Relaxed crystal structures

AlNbMoO7 (P-3m1), relaxed in r2SCAN+rVV10:
{"group": "P-3m1", "cell": {"a": 5.698, "c": 9.615}, "sites": [["Al", "2d", "1/3", "2/3", 0.2013], ["Nb", "2d", "1/3", "2/3", 0.5763], ["Mo", "2c", 0, 0, 0.2247], ["O", "2d", "1/3", "2/3", 0.3832], ["O", "6i", 0.1581, 0.8419, 0.6406], ["O", "6i", 0.1638, 0.8362, 0.1399]]}

AlNbMoO7 (P21/m), relaxed in r2SCAN+rVV10:
{"group": "P2_1/m", "cell": {"a": 7.039, "b": 3.714, "c": 9.129, "beta": 97.03}, "sites": [["Al", "2e", 0.1507, 0.25, 0.4713], ["Nb", "2e", 0.0747, 0.25, 0.7821], ["Mo", "2e", 0.3325, 0.25, 0.177], ["O", "2e", 0.0169, 0.25, 0.252], ["O", "2e", 0.176, 0.25, 0.9753], ["O", "2e", 0.2624, 0.25, 0.6646], ["O", "2e", 0.3666, 0.25, 0.3734], ["O", "2e", 0.5533, 0.25, 0.127], ["O", "2e", 0.7563, 0.25, 0.8304], ["O", "2e", 0.9064, 0.25, 0.5516]]}

AlNbMoO7 (Cm), relaxed in r2SCAN+rVV10:
{"group": "Cm", "cell": {"a": 20.29, "b": 3.746, "c": 11.544, "beta": 121.14}, "sites": [["Mo", "2a", 0.002, 0, 0.99], ["Mo", "2a", 0.1173, 0, 0.3795], ["Mo", "2a", 0.8207, 0, 0.9997], ["Al", "2a", 0.9244, 0, 0.37], ["Al", "2a", 0.3121, 0, 0.3691], ["Al", "2a", 0.699, 0, 0.6339], ["Nb", "2a", 0.074, 0, 0.6296], ["Nb", "2a", 0.87, 0, 0.608], ["Nb", "2a", 0.1927, 0, 0.0126], ["O", "2a", 0.0498, 0, 0.2038], ["O", "2a", 0.953, 0, 0.8078], ["O", "2a", 0.9045, 0, -0.0116], ["O", "2a", 0.097, 0, 0.0236], ["O", "2a", 0.8725, 0, 0.1819], ["O", "2a", 0.1123, 0, 0.8167], ["O", "2a", 0.7573, 0, 0.8166], ["O", "2a", 0.2422, 0, 0.1945], ["O", "2a", 0.027, 0, 0.4203], ["O", "2a", 0.9698, 0, 0.5721], ["O", "2a", 0.2037, 0, 0.3825], ["O", "2a", 0.7873, 0, 0.6245], ["O", "2a", -0.0012, 0.5, 0.0063], ["O", "2a", 0.9009, 0.5, 0.3676], ["O", "2a", 0.1054, 0.5, 0.6371], ["O", "2a", 0.3196, 0.5, 0.4019], ["O", "2a", 0.6759, 0.5, 0.6019], ["O", "2a", 0.1291, 0.5, 0.4309], ["O", "2a", 0.866, 0.5, 0.5671], ["O", "2a", 0.7925, 0.5, -0.0011], ["O", "2a", 0.2127, 0.5, -0.0008]]}

AlNbMoO7 (Cm), no spin, relaxed in r2SCAN+rVV10:
{"group": "Cm", "cell": {"a": 19.704, "b": 3.744, "c": 11.696, "beta": 119.82}, "sites": [["Nb", "2a", 0.004, 0, 0.995], ["Mo", "2a", 0.1166, 0, 0.3725], ["Mo", "2a", 0.8072, 0, 0.9915], ["Al", "2a", 0.9259, 0, 0.3516], ["Nb", "2a", 0.2971, 0, 0.3344], ["Al", "2a", 0.7061, 0, 0.6342], ["Nb", "2a", 0.0787, 0, 0.6267], ["Mo", "2a", 0.8833, 0, 0.6148], ["Al", "2a", 0.1824, 0, -0.0192], ["O", "2a", 0.0584, 0, 0.2004], ["O", "2a", 0.948, 0, 0.7808], ["O", "2a", 0.9006, 0, -0.0022], ["O", "2a", 0.0957, 0, -0.001], ["O", "2a", 0.8625, 0, 0.1768], ["O", "2a", 0.1171, 0, 0.7982], ["O", "2a", 0.7589, 0, 0.8071], ["O", "2a", 0.2372, 0, 0.1654], ["O", "2a", 0.0289, 0, 0.4011], ["O", "2a", 0.9678, 0, 0.5525], ["O", "2a", 0.2125, 0, 0.383], ["O", "2a", 0.7923, 0, 0.6081], ["O", "2a", -0.0168, 0.5, -0.0344], ["O", "2a", 0.9039, 0.5, 0.3604], ["O", "2a", 0.1035, 0.5, 0.6133], ["O", "2a", 0.3203, 0.5, 0.3939], ["O", "2a", 0.6794, 0.5, 0.5917], ["O", "2a", 0.1319, 0.5, 0.4152], ["O", "2a", 0.8781, 0.5, 0.5757], ["O", "2a", 0.7823, 0.5, -0.0139], ["O", "2a", 0.2018, 0.5, -0.0172]]}

AlNbMoO7 (P2/c), relaxed in r2SCAN+rVV10:
{"group": "P2/n", "cell": {"a": 4.63, "b": 5.413, "c": 17.203, "beta": 90.57}, "sites": [["Nb", "2e", 0.25, 0.5577, 0.25], ["Nb", "2f", 0.75, 0.0607, 0.25], ["Mo", "4g", 0.2377, 0.2298, 0.0862], ["Al", "4g", 0.7411, 0.7257, 0.1061], ["O", "4g", 0.9591, 0.7479, 0.2024], ["O", "4g", 0.0358, 0.2524, 0.2055], ["O", "4g", 0.538, 1.0023, 0.1498], ["O", "4g", 0.4669, 0.5026, 0.1511], ["O", "4g", 0.9712, 0.4599, 0.0742], ["O", "4g", 0.0299, 0.9619, 0.0755], ["O", "4g", 0.4119, 0.2499, -0.0046]]}

AlNbMoO7 (P21/c), relaxed in r2SCAN+rVV10:
{"group": "P2_1/n", "cell": {"a": 4.63, "b": 17.203, "c": 5.415, "beta": 89.13}, "sites": [["Nb", "4e", 0.2457, 0.2492, 0.5632], ["Mo", "4e", 0.2372, 0.0862, 0.2286], ["Al", "4e", 0.7382, 0.1061, 0.7295], ["O", "4e", 0.9512, 0.202, 0.7533], ["O", "4e", 0.0274, 0.2063, 0.2561], ["O", "4e", 0.534, 0.1491, 0.0098], ["O", "4e", 0.4639, 0.1516, 0.5057], ["O", "4e", 0.9724, 0.0749, 0.4642], ["O", "4e", 0.028, 0.0752, 0.9653], ["O", "4e", 0.4125, 0.9951, 0.2485]]}

AlNbMoO7 (Pnma), relaxed in r2SCAN+rVV10:
{"group": "Pnma", "cell": {"a": 12.743, "b": 5.587, "c": 8.056}, "sites": [["Al", "4c", 0.118, 0.25, 0.2716], ["Mo", "4c", 0.1422, 0.75, 0.5461], ["Nb", "4c", 0.0159, 0.25, 0.9171], ["O", "8d", 0.0758, 0.0281, 0.0999], ["O", "8d", 0.1501, 0.0023, 0.4162], ["O", "4c", 0.9781, 0.25, 0.347], ["O", "4c", 0.2535, 0.25, 0.1887], ["O", "4c", 0.0993, 0.25, 0.7499]]}

AlNbMoO7 (C2/m), relaxed in r2SCAN+rVV10:
{"group": "C2/m", "cell": {"a": 9.542, "b": 5.846, "c": 9.879, "beta": 110.53}, "sites": [["Nb", "4i", 0.7371, 0, -0.0495], ["Al", "4i", 0.0088, 0, 0.2544], ["Mo", "4i", 0.6841, 0, 0.309], ["O", "4i", 0.8801, 0, 0.3586], ["O", "8j", 0.3711, 0.2845, 0.1109], ["O", "8j", 0.1132, 0.2467, 0.3627], ["O", "4i", 0.145, 0, 0.1549], ["O", "4i", 0.6217, 0, 0.1217]]}

AlNbMoO7 (C2/m), no spin, relaxed in r2SCAN+rVV10:
{"group": "C2/m", "cell": {"a": 9.771, "b": 5.728, "c": 9.961, "beta": 110.27}, "sites": [["Al", "4i", 0.7301, 0, -0.0235], ["Nb", "4i", 0.0113, 0, 0.2143], ["Mo", "4i", 0.6956, 0, 0.3059], ["O", "4i", 0.8849, 0, 0.3637], ["O", "8j", 0.3702, 0.271, 0.105], ["O", "8j", 0.1227, 0.2465, 0.3626], ["O", "4i", 0.1514, 0, 0.1356], ["O", "4i", 0.6364, 0, 0.1196]]}

AlNbMoO7 (P1), relaxed in r2SCAN+rVV10:
{"group": "P1", "cell": {"a": 4.662, "b": 5.426, "c": 33.88, "alpha": 91.93, "beta": 88.9, "gamma": 90.96}, "sites": [["Mo", "1a", 0.99, 0.185, 0.998], ["Al", "1a", 0.5227, 0.6762, 0.9996], ["O", "1a", 0.3156, 0.4013, 0.021], ["O", "1a", 0.2492, 0.8999, 0.0212], ["O", "1a", 0.8032, 0.4361, 0.9821], ["O", "1a", 0.767, 0.9324, 0.9822], ["Nb", "1a", 0.0367, 0.8448, 0.0707], ["Al", "1a", 0.52, 0.381, 0.0688], ["O", "1a", 0.7334, 0.6608, 0.0472], ["O", "1a", 0.8105, 0.1725, 0.0479], ["O", "1a", 0.3022, 0.6449, 0.096], ["O", "1a", 0.2641, 0.1574, 0.093], ["Nb", "1a", 0.0285, 0.2511, 0.1406], ["Al", "1a", 0.5374, 0.7132, 0.1412], ["O", "1a", 0.7506, 0.4394, 0.1155], ["O", "1a", 0.8031, 0.9333, 0.118], ["O", "1a", 0.3177, 0.4489, 0.1668], ["O", "1a", 0.2739, 0.9407, 0.1641], ["Nb", "1a", 0.0566, 0.8705, 0.2117], ["Al", "1a", 0.5475, 0.4051, 0.2115], ["O", "1a", 0.7663, 0.6714, 0.1862], ["O", "1a", 0.8134, 0.1794, 0.1883], ["O", "1a", 0.3309, 0.6799, 0.2376], ["O", "1a", 0.2821, 0.1871, 0.235], ["Nb", "1a", 0.0501, 0.2757, 0.2825], ["Al", "1a", 0.5598, 0.7417, 0.2828], ["O", "1a", 0.7757, 0.467, 0.2568], ["O", "1a", 0.8255, 0.9595, 0.2594], ["O", "1a", 0.3397, 0.4756, 0.3082], ["O", "1a", 0.2958, 0.9682, 0.306], ["Nb", "1a", 0.0793, 0.8959, 0.3535], ["Al", "1a", 0.5672, 0.4309, 0.3529], ["O", "1a", 0.7887, 0.6974, 0.3278], ["O", "1a", 0.8324, 0.2045, 0.3301], ["O", "1a", 0.3538, 0.7053, 0.3792], ["O", "1a", 0.2999, 0.2145, 0.3767], ["Nb", "1a", 0.067, 0.3023, 0.4243], ["Al", "1a", 0.5885, 0.7605, 0.4248], ["O", "1a", 0.797, 0.4935, 0.3981], ["O", "1a", 0.8492, 0.9836, 0.4015], ["O", "1a", 0.3637, 0.4931, 0.4493], ["O", "1a", 0.324, 0.9883, 0.4466], ["Nb", "1a", 0.114, 0.9283, 0.4936], ["Al", "1a", 0.5793, 0.451, 0.496], ["O", "1a", 0.8152, 0.715, 0.4705], ["O", "1a", 0.8488, 0.2254, 0.4722], ["O", "1a", 0.3758, 0.7316, 0.518], ["O", "1a", 0.3004, 0.2385, 0.5186], ["Nb", "1a", 0.0591, 0.2865, 0.5715], ["Mo", "1a", 0.5895, 0.7811, 0.5766], ["O", "1a", 0.7774, 0.4802, 0.5451], ["O", "1a", 0.8819, 0.9673, 0.5466], ["O", "1a", 0.2981, 0.5568, 0.5863], ["O", "1a", 0.3882, 1.0452, 0.5857], ["O", "1a", 0.9452, 0.2383, 0.6225], ["O", "1a", 0.7575, 0.7436, 0.6211], ["Mo", "1a", 0.1079, 0.2633, 0.6793], ["Mo", "1a", 0.5551, 0.758, 0.6824], ["O", "1a", 0.4173, 0.4198, 0.6602], ["O", "1a", 0.2706, 0.9134, 0.6611], ["O", "1a", 0.7829, 1.0144, 0.69], ["O", "1a", 0.8925, 0.5196, 0.6896], ["O", "1a", 0.2116, 0.2116, 0.7287], ["O", "1a", 0.4334, 0.7114, 0.7306], ["Mo", "1a", 0.0384, 0.2295, 0.7869], ["Mo", "1a", 0.5935, 0.7345, 0.79], ["O", "1a", 0.7498, 0.3895, 0.7681], ["O", "1a", 0.8995, 0.8853, 0.7683], ["O", "1a", 0.3784, 0.9912, 0.798], ["O", "1a", 0.2676, 0.4863, 0.7966], ["O", "1a", 0.9255, 0.1813, 0.8365], ["O", "1a", 0.7035, 0.6838, 0.8381], ["Mo", "1a", 0.074, 0.2045, 0.8948], ["Mo", "1a", 0.5153, 0.7018, 0.8976], ["O", "1a", 0.3773, 0.3647, 0.875], ["O", "1a", 0.2324, 0.8587, 0.8761], ["O", "1a", 0.7489, 0.9565, 0.9049], ["O", "1a", 0.8512, 0.4554, 0.905], ["O", "1a", 0.1953, 0.1615, 0.9437], ["O", "1a", 0.3913, 0.6589, 0.9462]]}

AlNbMoO7 (P213), no spin, relaxed in r2SCAN+rVV10:
{"group": "P2_13", "cell": {"a": 8.78}, "sites": [["Nb", "4a", 0.9852, 0.9852, 0.9852], ["Al", "4a", 0.3778, 0.3778, 0.3778], ["Mo", "4a", 0.6125, 0.6125, 0.6125], ["O", "4a", 0.4947, 0.4947, 0.4947], ["O", "12b", 0.1892, 0.4091, 0.4279], ["O", "12b", 0.8019, 0.6059, 0.5508]]}

AlNbMoO7 (P21212), relaxed in r2SCAN+rVV10:
{"group": "P2_12_12", "cell": {"a": 4.636, "b": 4.66, "c": 21.078}, "sites": [["Mo", "2b", 0, 0.5, 0.044], ["Al", "2b", 0.5, 0, 0.1], ["Mo", "2a", 0, 0, 0.212], ["Al", "2b", 0, 0.5, 0.32], ["Nb", "2b", 0.5, 0, 0.3771], ["Nb", "2b", 0, 0.5, 0.4626], ["O", "4c", 0.7069, 0.1864, 0.0338], ["O", "4c", 0.2267, 0.306, 0.095], ["O", "4c", 0.7294, 0.1569, 0.1644], ["O", "4c", 0.8346, 0.729, 0.2583], ["O", "4c", 0.7045, 0.2371, 0.3269], ["O", "4c", 0.8133, 0.7061, 0.3939], ["O", "4c", 0.6905, 0.2028, 0.4651]]}

AlNbMoO7 (P21), relaxed in r2SCAN+rVV10:
{"group": "P2_1", "cell": {"a": 4.668, "b": 4.658, "c": 21.038, "beta": 90.39}, "sites": [["Mo", "2a", 0.25, 0.025, 0.0445], ["Al", "2a", 0.7374, 0.5025, 0.1006], ["Mo", "2a", 0.7407, 0.0015, 0.2121], ["Al", "2a", 0.2444, 0.001, 0.3203], ["Nb", "2a", 0.7455, 0.5019, 0.3771], ["Nb", "2a", 0.2485, 0.0032, 0.4627], ["O", "2a", 0.9243, 0.6849, 0.0324], ["O", "2a", 0.5561, 0.2806, 0.0358], ["O", "2a", 0.0448, 0.2212, 0.0979], ["O", "2a", 0.4312, 0.767, 0.0925], ["O", "2a", 0.8939, 0.7308, 0.1643], ["O", "2a", 0.5816, 0.272, 0.165], ["O", "2a", 0.4722, 0.837, 0.2586], ["O", "2a", 0.0135, 0.1649, 0.2585], ["O", "2a", 0.9818, 0.7055, 0.3271], ["O", "2a", 0.5074, 0.2966, 0.3272], ["O", "2a", 0.4525, 0.8145, 0.3941], ["O", "2a", 0.0404, 0.1879, 0.394], ["O", "2a", 0.9518, 0.6918, 0.4652], ["O", "2a", 0.5463, 0.3104, 0.4652]]}

AlNbMoO7 (P41), relaxed in r2SCAN+rVV10:
{"group": "P4_1", "cell": {"a": 4.65, "c": 42.222}, "sites": [["Al", "4a", 0.4883, 0.0003, 0], ["Nb", "4a", -0.0024, 0.5073, 0.0289], ["Nb", "4a", 0.5128, 1.0019, 0.0701], ["Mo", "4a", 0.0106, 0.4991, 0.1108], ["Al", "4a", 0.4993, -0.0079, 0.1409], ["Mo", "4a", -0.001, -0.0104, 0.1961], ["O", "4a", 0.7158, 0.1649, 0.9686], ["O", "4a", 0.2616, 0.8345, 0.9687], ["O", "4a", 0.2251, 0.2959, 0.0031], ["O", "4a", 0.7553, 0.7082, 0.0036], ["O", "4a", 0.694, 0.191, 0.0358], ["O", "4a", 0.2848, 0.819, 0.0364], ["O", "4a", 0.1838, 0.3163, 0.0725], ["O", "4a", 0.787, 0.6889, 0.0718], ["O", "4a", 0.6978, 0.1845, 0.1067], ["O", "4a", 0.2823, 0.8078, 0.1066], ["O", "4a", 0.2216, 0.298, 0.1371], ["O", "4a", 0.7682, 0.6878, 0.1357], ["O", "4a", 0.7292, 0.1476, 0.172], ["O", "4a", 0.2673, 0.8323, 0.1718]]}

AlNbMoO7 (P21), relaxed in HSE06+D3:
{"group": "P2_1", "cell": {"a": 4.641, "b": 4.632, "c": 20.95, "beta": 90.41}, "sites": [["Mo", "2a", 0.2499, 0.025, 0.0444], ["Al", "2a", 0.7368, 0.5024, 0.1005], ["Mo", "2a", 0.7403, 0.001, 0.2123], ["Al", "2a", 0.2442, 0.0006, 0.3207], ["Nb", "2a", 0.746, 0.5007, 0.3777], ["Nb", "2a", 0.2488, 0.0007, 0.4627], ["O", "2a", 0.9245, 0.684, 0.0323], ["O", "2a", 0.5552, 0.2799, 0.0358], ["O", "2a", 0.0461, 0.2191, 0.0975], ["O", "2a", 0.4293, 0.768, 0.092], ["O", "2a", 0.8917, 0.7311, 0.1645], ["O", "2a", 0.583, 0.2709, 0.1652], ["O", "2a", 0.4726, 0.8381, 0.2587], ["O", "2a", 0.0122, 0.1628, 0.2586], ["O", "2a", 0.9813, 0.7041, 0.328], ["O", "2a", 0.5077, 0.2969, 0.328], ["O", "2a", 0.4526, 0.814, 0.3946], ["O", "2a", 0.0406, 0.1873, 0.3945], ["O", "2a", 0.9515, 0.6916, 0.4654], ["O", "2a", 0.5463, 0.3096, 0.4654]]}

AlNbMoO7 (P213), relaxed in HSE06+D3:
{"group": "P2_13", "cell": {"a": 8.743}, "sites": [["Nb", "4a", 0.9843, 0.9843, 0.9843], ["Al", "4a", 0.3787, 0.3787, 0.3787], ["Mo", "4a", 0.613, 0.613, 0.613], ["O", "4a", 0.4958, 0.4958, 0.4958], ["O", "12b", 0.19, 0.4093, 0.4296], ["O", "12b", 0.8018, 0.604, 0.5524]]}

AlNbMoO7 (P-1), relaxed in r2SCAN+rVV10:
{"group": "P-1", "cell": {"a": 4.825, "b": 6.439, "c": 7.657, "alpha": 93.49, "beta": 90.05, "gamma": 111.66}, "sites": [["Al", "2i", 0.0739, 0.1436, 0.3637], ["Nb", "2i", 0.3659, 0.7303, 0.3225], ["Mo", "2i", 0.3491, 0.6975, 0.8345], ["O", "2i", 0.0554, 0.4318, 0.8034], ["O", "2i", 0.1218, 0.8584, 0.8465], ["O", "2i", 0.1814, 0.7187, 0.5313], ["O", "2i", 0.2314, 0.1349, 0.5888], ["O", "2i", 0.3314, 0.0154, 0.2616], ["O", "2i", 0.3752, 0.4149, 0.3087], ["O", "2i", 0.4821, 0.714, 0.0488]]}

AlNbMoO7 (P21/c), no spin, relaxed in r2SCAN+rVV10:
{"group": "P2_1/n", "cell": {"a": 4.697, "b": 16.438, "c": 5.58, "beta": 89.24}, "sites": [["Al", "4e", 0.2431, 0.2502, 0.4957], ["Mo", "4e", 0.239, 0.1037, 0.1538], ["Nb", "4e", 0.7409, 0.1052, 0.6479], ["O", "4e", 0.9576, 0.2041, 0.7083], ["O", "4e", 0.0301, 0.2031, 0.2052], ["O", "4e", 0.5446, 0.1519, -0.0139], ["O", "4e", 0.4328, 0.1528, 0.477], ["O", "4e", 0.9428, 0.0691, 0.3977], ["O", "4e", 0.0542, 0.0705, 0.9091], ["O", "4e", 0.3984, 1.0053, 0.2457]]}
